Relaxed structures: amorphous Ge32As27Te27S14

A learned potential made each cell by melting and quenching, and DFT then relaxed it at 0 K.

A cell of the glass, with its volume free (As26Ge31S14Te26), relaxed in r2SCAN+rVV10:
97
Lattice="13.9497 0 0 0 13.9497 0 0 0 13.9497" pbc="T T T"
Te 12.493 3.943 0.334
S 5.961 8.943 0.404
Te 0.718 6.166 0.451
As 0.722 2.485 0.612
As 4.452 2.918 0.575
S 2.503 9.849 0.573
Ge 9.984 10.925 0.754
Ge 4.645 10.698 0.933
As 1.048 12.148 0.949
Te 8.099 4.338 1.439
Te 7.649 12.273 1.39
Te 13.367 0.31 1.537
Ge 6.645 2.134 1.559
As 4.042 5.112 1.584
Te 9.345 8.359 1.97
Te 13.496 7.859 2.302
Ge 6.735 8.13 2.358
Ge 6.214 5.712 2.603
Te 2.997 0.859 2.802
Te 11.402 11.41 3.032
As 1.033 2.62 3.122
Ge 10.893 4.753 3.158
S 3.273 8.06 3.243
As 4.818 11.507 3.238
Ge 2.444 4.662 3.443
Ge 8.663 13.894 3.711
Te 10.671 2.042 3.888
Ge 1.375 6.896 3.855
Te 6.422 1.41 4.049
Ge 2.904 10.121 4.032
Ge 9.972 9.598 4.204
Ge 6.257 9.685 4.256
S 9.361 5.925 4.544
Te 0.732 11.491 4.576
S 6.078 5.534 4.852
S 8.141 10.631 5.043
Ge 2.381 13.485 5.024
Te 12.863 4.702 5.166
Ge 4.007 4.944 5.406
As 11.531 8.631 5.899
S 1.085 7.668 5.951
Ge 10.978 6.223 6.064
Ge 12.764 0.241 6.24
S 5.501 8.868 6.256
Ge 3.719 10.211 6.292
Te 1.246 1.343 6.373
Ge 9.952 2.195 6.4
Te 4.562 12.729 6.378
Te 9.416 13.537 6.46
As 8.21 3.915 6.819
Ge 2.718 6.448 6.896
As 3.852 3.36 7.356
S 1.913 4.463 7.782
Te 12.228 2.436 7.909
As 10.318 9.323 7.91
Ge 9.69 5.447 8.133
Te 2.119 9.977 8.35
S 6.183 1.034 8.36
As 8.553 7.623 8.433
Te 12.804 12.331 8.358
Ge 7.96 13.638 8.615
Ge 7.161 3.029 8.853
As 3.421 7.707 8.924
As 5.248 4.643 9.025
Te 13.105 6.413 9.095
S 7.335 11.589 9.14
Ge 3.959 12.068 9.152
As 12.301 8.94 9.351
Ge 11.94 0.422 9.64
Te 2.44 0.177 9.755
Ge 9.562 0.586 10.219
As 10.41 4.379 10.323
Ge 1.502 6.814 10.253
As 3.969 3.436 10.795
As 8.618 8.041 10.836
As 8.576 2.758 10.886
As 10.806 9.216 11.311
Te 4.675 10.06 11.278
As 0.766 12.648 11.254
Ge 7.586 11.649 11.489
S 0.934 8.584 11.558
As 13.301 0.712 11.705
As 2.139 4.859 11.695
S 9.616 12.847 11.686
As 9.314 5.899 11.946
Te 5.977 0.006 12.049
As 5.733 3.838 12.522
Ge 2.902 8.69 12.648
S 5.643 6.046 12.722
Te 11.485 7.144 12.772
Ge 4.257 12.168 12.908
As 2.181 13.494 13.112
Ge 3.417 6.339 13.249
Te 13.176 10.999 13.4
As 11.79 13.549 13.421
Ge 7.905 0.559 13.92
Te 10.346 2.032 13.881

A cell of the glass, with its volume free (As28Ge33S14Te28), relaxed in r2SCAN+rVV10:
103
Lattice="14.4587 0 0 0 14.4587 0 0 0 14.4587" pbc="T T T"
Ge 12.119 0.359 0.221
S 7.643 0.073 0.269
S 13.525 5.55 0.355
Ge 2.978 10.54 0.404
Te 14.444 9.366 0.453
Ge 8.132 3.688 0.62
S 6.153 4.811 0.556
Ge 12.227 7.549 0.989
Ge 1.614 1.723 1.225
S 10.862 1.913 1.176
Te 10.451 10.256 1.216
As 9.767 5.574 1.26
Ge 1.214 5.799 1.433
Te 4.303 8.308 1.486
Te 13.482 13.094 1.72
As 7.88 7.085 1.772
Ge 8.604 1.471 1.9
S 4.943 1.739 1.903
Ge 4.494 4.011 2
S 2.836 11.869 2.296
Ge 11.467 11.881 2.924
Ge 9.369 8.661 3.009
Te 0.496 3.791 3.114
S 6.14 13.292 3.217
Te 13.452 7.697 3.464
Te 9.733 13.636 3.68
Te 10.185 4.841 3.766
Ge 4.525 11.842 3.785
Ge 5.324 0.834 3.902
As 5.685 9.563 4.04
Ge 11.049 7.306 4.275
As 1.47 0.509 4.353
Ge 2.912 3.963 4.388
As 11.912 0.394 4.534
Te 2.786 6.618 4.663
Te 8.17 10.209 4.737
S 12.409 11.022 4.765
As 1.211 12.557 5.045
As 7.238 1.867 5.141
Te 7.021 5.785 5.359
As 3.571 0.611 5.622
As 3.54 12.631 5.942
As 0.05 1.691 6.068
Ge 12.362 12.904 6.069
As 0.171 7.969 6.237
Te 10.82 1.908 6.338
As 5.87 3.624 6.325
Ge 4.767 6.788 6.306
Te 4.731 9.42 6.612
As 10.785 7.527 6.697
As 11.636 5.257 6.916
Te 7.017 14.395 6.913
Te 1.433 3.766 6.984
Ge 14.09 5.779 7.186
As 12.698 9.03 7.178
As 0.057 12.526 7.242
S 10.638 12.537 7.493
Ge 9.566 0.027 7.555
Te 0.643 0.381 8.246
S 4.182 6.135 8.399
As 6.928 3.442 8.585
As 7.903 7.407 8.567
S 7.815 11.163 8.588
Ge 6.418 9.38 8.735
As 4.805 2.147 8.888
Te 10.537 4.774 9.251
Ge 6.225 5.724 9.317
As 0.455 6.476 9.372
Ge 13.04 8.102 9.416
As 9.603 1.289 9.657
As 4.468 9.775 10.224
S 4.444 13.237 10.325
Ge 11.029 7.096 10.476
Te 11.933 0.426 10.58
Ge 5.575 0.693 10.685
As 8.815 8.25 10.69
Ge 7.92 11.917 10.725
Te 14.148 10.069 10.776
As 7.913 14.378 10.809
Te 3.387 3.185 10.897
Te 14.099 4.531 10.993
Ge 5.557 11.612 11.408
As 5.908 5.849 11.76
Ge 4.857 8.067 11.923
Ge 1.147 14.429 12.047
Te 10.097 11.391 12.093
As 8.195 6.514 12.365
Te 2.615 6.925 12.389
Te 8.767 3.25 12.493
Ge 0.488 8.364 12.555
As 4.915 1.986 12.696
Ge 13.527 6.336 12.694
S 11.416 7.113 12.73
Ge 10.86 13.864 12.715
Ge 8.8 0.706 12.979
S 1.073 12.353 13.141
Ge 13.418 11.611 13.632
Te 3.319 0.152 13.674
Te 14.062 1.811 13.685
Ge 5.849 8.992 13.989
Te 5.58 11.621 14.016
As 8.18 8.313 14.104
Te 2.615 3.909 14.404

A cell of the glass, with its volume free (As26Ge31S14Te26), relaxed in r2SCAN+rVV10:
97
Lattice="14.0036 0 0 0 14.0036 0 0 0 14.0036" pbc="T T T"
Ge 6.043 1.99 0.088
Te 7.025 10.201 0.141
Ge 9.548 11.478 0.057
Te 10.001 0.829 0.373
Ge 11.269 8.011 0.391
As 3.754 2.701 0.625
As 7.659 3.713 0.587
S 0.969 3.872 0.652
Te 13.96 13.973 0.796
Ge 2.906 10.308 1.022
Te 6.595 13.525 1.097
Ge 13.212 5.114 1.155
As 2.585 6.286 1.304
Ge 3.997 12.574 1.499
S 11.389 3.934 1.603
Te 0.429 10.689 1.765
Ge 3.227 0.877 2.168
Te 10.649 11.434 2.451
As 3.589 4.357 2.563
Te 3.924 8.348 2.598
As 6.892 3.289 2.897
Ge 10.989 8.887 2.861
As 0.948 1.152 2.972
As 5.749 5.42 3.089
Te 0.59 6.273 3.056
Te 8.587 8.042 3.572
S 4.422 11.761 3.64
Ge 0.812 9.037 3.838
S 4.484 1.176 3.992
S 11.752 5.667 4.15
As 8.738 3.546 4.496
As 1.11 13.204 4.513
Te 8.067 0.013 4.584
As 7.994 11.362 4.646
Ge 9.554 5.862 4.72
As 12.484 9.291 4.836
Ge 3.587 13.384 4.976
Te 12.585 2.418 5.315
Ge 4.336 9.106 5.375
Ge 5.195 5.069 5.474
As 11.086 12.916 5.777
Ge 12.194 7.082 5.861
Te 3.038 3.729 6.119
Te 1.963 9.744 6.184
Ge 6.014 10.872 6.15
Ge 0.013 0.453 6.364
As 9.629 11.005 6.498
Te 7.099 3.626 6.58
As 9.501 0.499 6.74
As 4.766 7.076 6.81
As 10.02 6.735 6.984
Te 5.033 13.134 7.109
Te 0.164 6.008 7.325
Ge 12.607 3.745 7.55
As 7.099 7.356 7.498
As 12.717 12.813 7.635
S 1.327 1.422 7.916
As 10.365 4.597 8.188
Te 6.743 9.794 8.436
Te 8.61 12.577 8.359
Te 4.136 3.259 8.614
Te 12.79 9.698 8.862
As 13.845 2.416 9.283
Te 2.871 11.216 9.35
Te 2.891 7.632 9.451
Ge 12.418 0.351 9.556
Ge 13.233 7.221 9.604
Ge 6.612 6.422 9.783
Ge 4.326 5.529 9.903
S 9.615 7.793 9.878
Ge 11.042 6.091 10.085
Te 10.054 1.412 10.18
Ge 0.508 10.87 10.474
Ge 2.08 13.986 10.821
Te 7.725 4.4 11.227
As 1.075 7.042 11.227
As 13.671 13.082 11.341
S 6.392 7.91 11.42
Ge 3.957 11.224 11.747
As 6.468 11.157 11.72
S 1.907 2.085 11.837
Ge 8.649 8.678 11.839
S 5.959 1.318 11.905
S 12.644 2.972 12.178
Ge 10.048 5.183 12.186
As 9.592 13.506 12.169
Te 4.064 4.782 12.377
As 0.783 9.224 12.371
Ge 7.062 13.447 12.472
Te 11.441 10.047 12.82
S 3.066 12.965 12.793
As 3.203 9.146 12.86
Ge 0.33 2.122 13.361
Ge 6.418 5.76 13.369
Ge 10.848 3.182 13.511
S 12.843 6.62 13.539
S 9.338 6.903 13.568

A cell of the glass, with its volume free (As28Ge33S14Te28), relaxed in r2SCAN+rVV10:
103
Lattice="14.295 0 0 0 14.295 0 0 0 14.295" pbc="T T T"
S 14.061 4.093 0.089
Ge 13.366 7.488 0.181
Ge 1.653 5.243 0.454
As 6.229 5.834 0.718
S 11.803 0.712 0.814
Te 5.564 11.527 0.873
Ge 2.875 1.189 1.005
As 12.619 5.387 1.224
As 10.064 7.649 1.189
Ge 0.05 10.812 1.244
As 8.428 2.601 1.278
Ge 3.76 9.512 1.307
Ge 6.043 8.221 1.434
S 12.897 9.023 1.69
Ge 10.226 11.336 1.707
S 1.794 13.513 1.65
As 8.526 13.126 2.068
Ge 9.988 0.858 2.22
Te 5.483 0.814 2.323
Ge 8.231 8.199 2.723
Te 12.528 12.24 2.847
Ge 1.864 5.096 2.893
As 13.859 5.909 3.322
Ge 2.462 12.669 3.618
Te 2.508 10.1 3.722
Te 3.612 6.803 3.774
As 9.465 10.185 3.78
Te 2.088 2.656 3.853
As 10.813 3.732 3.957
Ge 4.793 13.291 4.146
S 8.255 6.623 4.282
As 6.147 11.206 4.263
As 11.041 1.288 4.377
Ge 4.642 2.255 4.383
As 13.222 3.837 4.499
As 8.369 12.327 4.461
Ge 11.802 10.469 4.738
S 5.996 3.957 4.793
As 13.534 8.731 5.108
Te 0.612 13.57 5.321
As 11.792 6.941 5.443
Te 8.778 1.546 5.682
Ge 4.662 5.492 5.795
As 9.602 4.024 6.115
Ge 8.187 8.104 6.088
Te 4.825 0.474 6.272
As 13.301 5.264 6.511
Te 11.448 12.092 6.722
Te 5.83 10.908 6.924
Ge 14.035 11.838 7.16
Te 2.714 4.436 7.267
Te 2.16 8.531 7.334
Te 6.141 6.816 7.43
As 13.98 9.368 7.44
As 8.438 10.939 7.404
Te 10.45 7.619 7.547
Ge 11.591 3.849 7.621
Te 12.625 1.438 7.841
Te 8.497 13.423 8.522
Te 3.319 12.435 8.575
S 7.417 2.954 8.737
Ge 1.1 6.388 8.708
As 0.744 1.941 8.856
S 13.868 12.597 9.284
S 4.19 1.732 9.376
Ge 4.139 3.982 9.48
Ge 1.398 13.923 9.495
As 8.405 9.7 9.571
Ge 6.54 4.938 9.81
As 9.38 2.364 9.904
Ge 2.36 10.184 9.866
Te 10.714 4.608 9.991
As 10.778 10.356 10.101
Te 4.816 9.006 10.245
Ge 6.249 1.364 10.329
Ge 6.775 11.642 10.342
Ge 9.876 12.617 10.588
S 2.045 6.577 10.785
Ge 0.01 3.024 11.073
Ge 2.232 4.332 11.05
Te 11.462 0.288 11.345
S 6.358 3.339 11.858
Ge 1.927 13.848 11.918
Te 8.22 7.265 11.957
S 8.259 12.313 12.118
Ge 8.517 2.797 12.215
S 12.474 7.871 12.427
Ge 11.314 9.818 12.531
Ge 4.893 12.061 12.545
As 5.594 6.329 12.641
Te 2.293 11.334 12.659
Te 4.275 0.382 12.794
As 4.408 8.495 12.793
Te 0.389 1.222 13.123
Te 13.062 11.735 13.149
Te 3.547 4.217 13.365
As 6.632 9.43 13.611
Te 8.046 0.699 13.741
As 10.923 13.513 13.695
As 9.84 3.938 13.972
Ge 8.583 6.084 14.232
S 1.314 7.406 14.234
As 9.509 9.719 14.232

A cell of the glass, with its volume free (As26Ge31S14Te26), relaxed in r2SCAN+rVV10:
97
Lattice="14.0474 0 0 0 14.0474 0 0 0 14.0474" pbc="T T T"
S 12.343 11.677 0.009
Te 4.712 12.385 0.101
Te 7.361 4.346 0.314
Te 8.793 12.85 0.576
As 8.923 6.393 0.812
Te 3.644 8.124 1.1
Te 2.208 0.832 1.161
As 1.076 8.567 1.267
Ge 9.605 1.132 1.381
Ge 1.845 3.37 1.389
As 1.782 10.999 1.445
S 3.939 4.17 1.61
Ge 13.663 12.074 1.781
Ge 6.532 12.94 1.908
As 13.541 0.54 2.069
Ge 7.916 2.665 2.243
Te 12.292 4.937 2.418
Ge 3.767 6.118 2.749
Te 5.856 1.214 2.93
S 6.436 9.284 3.133
Ge 0.581 4.238 3.304
Te 10.074 8.085 3.354
S 12.648 10.811 3.37
Te 10.943 0.581 3.494
As 0.674 8.111 3.673
S 5.779 6.014 3.808
Ge 12.414 7.083 3.857
Te 2.493 11.257 3.904
Ge 6.737 11.368 3.922
S 8.691 3.818 3.962
As 0.793 0.495 4.156
As 1.867 6.083 4.35
S 8.881 11.689 4.56
Ge 10.722 3.056 4.861
Ge 6.014 7.99 4.925
Ge 0.123 10.896 5.044
As 0.256 2.724 5.218
Ge 9.472 9.666 5.354
Te 13.106 13.277 5.835
Te 2.806 2.896 5.884
As 5.23 11.674 5.87
Te 6.052 0.103 6.328
Te 12.926 6.551 6.43
Te 3.849 8.285 6.369
As 7.829 8.31 6.6
S 9.488 5.233 6.719
Ge 13.392 9.191 6.8
Te 9.828 1.411 7.053
Te 6.188 3.707 7.062
As 2.658 0.625 7.213
Te 11.114 10.408 7.306
Ge 6.557 10.241 7.464
Ge 0.222 0.514 7.82
Ge 8.652 3.584 7.999
Ge 10.598 6.733 8.115
Ge 12.373 2.465 8.221
As 4.736 9.121 8.753
Te 8.269 11.714 8.785
Ge 6.36 13.472 8.806
Te 0.817 8.99 8.947
S 0.509 12.581 8.932
Ge 4.717 3.66 9.219
Ge 2.911 1.959 9.278
As 5.968 7.029 9.293
As 3.713 5.924 9.429
Te 0.869 3.663 9.489
S 7.096 1.326 9.697
Te 11.495 4.827 9.927
Te 11.391 0.654 10.153
As 12.634 8.346 10.238
S 4.743 12.734 10.213
As 9.009 4.203 10.418
As 11.775 10.617 10.696
Ge 0.887 13.379 10.98
As 5.835 4.045 11.38
As 9.386 7.691 11.394
As 2.724 0.883 11.511
Ge 9.544 2.03 11.624
Ge 5.555 7.345 11.748
Ge 7.051 10.105 11.724
Ge 0.732 2.362 11.794
S 4.727 9.431 11.762
Ge 7.38 0.675 11.876
As 3.887 5.518 11.912
Ge 6.24 12.46 11.976
S 1.495 11.514 12.103
As 13.114 0.537 12.168
Ge 13.525 10.618 12.416
As 13.769 8.158 12.469
As 10.249 9.77 12.455
As 10.654 6.214 13.037
Te 5.475 2.054 13.074
Ge 7.637 7.632 13.174
Te 0.506 4.36 13.428
Te 10.969 2.574 13.746
As 11.758 8.261 13.879
S 7.3 9.667 14.02

A cell of the glass, with its volume free (As28Ge33S14Te28), relaxed in r2SCAN+rVV10:
103
Lattice="14.2596 0 0 0 14.2596 0 0 0 14.2596" pbc="T T T"
Te 3.837 5.872 0.11
S 2.649 1.646 0.353
Te 0.64 4.771 0.432
As 14.246 11.542 0.542
As 11.166 10.405 0.651
Ge 12.228 4.119 0.941
As 3.352 9.182 1.01
Ge 6.423 6.266 1.21
Ge 11.204 6.426 1.342
As 9.862 2.69 1.391
As 12.575 8.493 1.434
Te 7.165 9.178 1.493
S 5.671 2.397 1.65
As 3.559 13.002 1.668
Ge 1.76 2.87 1.965
Te 8.081 12.433 2.232
Ge 1.149 12.986 2.204
Ge 5.773 0.183 2.255
As 8.302 4.465 2.281
Ge 9.441 0.437 2.635
Ge 3.455 6.162 2.677
As 4.251 10.846 2.682
As 10.33 11.026 2.922
Te 0.109 1.047 3.002
Te 1.346 7.84 3.225
Te 11.62 13.306 3.237
As 9.693 6.242 3.323
S 5.553 6.537 3.391
Te 13.109 4.363 3.455
Ge 5.05 2.921 3.75
As 2.849 4.061 3.866
Te 12.389 8.781 4.02
S 0.712 11.708 4.012
Ge 2.307 10.141 4.105
Ge 7.387 3.499 4.387
Te 4.676 0.549 4.801
As 10.929 4.708 4.864
As 8.434 9.09 4.894
Te 8.754 1.358 4.971
Ge 1.939 1.556 5.344
As 5.983 9.39 5.448
As 8.898 11.383 5.916
S 7.447 5.123 5.987
Te 13.208 2.222 6.163
As 12.256 6.255 6.332
As 6.423 11.698 6.343
S 1.627 6.715 6.354
S 2.839 10.031 6.368
Te 12.457 11.251 6.617
Te 1.765 13.634 6.865
Ge 8.468 8.261 7.227
Te 3.306 3.422 7.284
As 6.037 7.792 7.345
Ge 1.435 8.646 7.488
S 7.122 1.995 7.759
As 13.157 4.383 7.849
Ge 10.261 6.547 7.83
Ge 1.322 5.082 7.855
Ge 14.031 0.519 7.997
Ge 7.715 4.104 7.959
As 13.317 9.282 8.072
Te 9.924 14.16 8.17
As 9.191 10.466 8.251
S 9.905 4.336 8.424
Ge 12.227 13.121 8.55
As 6.949 11.443 8.734
Ge 5.982 9.259 9.287
Te 4.58 14.227 9.264
S 6.459 5.093 9.519
Ge 3.101 2.119 9.554
Ge 2.273 7.912 9.792
Ge 6.785 1.261 9.91
S 2.129 5.684 9.895
Ge 13.135 6.318 9.905
S 10.955 7.323 9.891
Te 1.877 12.008 9.972
Te 0.51 1.961 10.05
Ge 14.036 10.447 10.171
As 8.614 14.091 10.73
As 7.618 8.118 10.812
As 4.065 9.208 10.891
Ge 6.352 3.411 11.069
Ge 10.308 5.224 11.094
Te 12.236 12.114 11.121
Te 10.232 1.798 11.331
S 12.565 4.823 11.545
Te 0.204 8.225 11.538
Te 3.884 3.288 11.763
Te 8.668 10.3 11.803
As 1.977 13.748 11.975
As 5.506 7.594 12.136
Te 5.555 11.728 12.547
S 7.449 4.135 12.891
Ge 14.03 13.236 12.999
Ge 1.022 2.492 13.094
Te 7.171 0.217 13.343
Ge 8.671 2.278 13.451
Ge 3.243 12.331 13.55
Te 9.548 6.719 13.581
As 1.854 10.364 13.678
Ge 5.375 9.421 13.82
Te 12.975 1.168 13.861
Ge 9.213 9.224 14.089
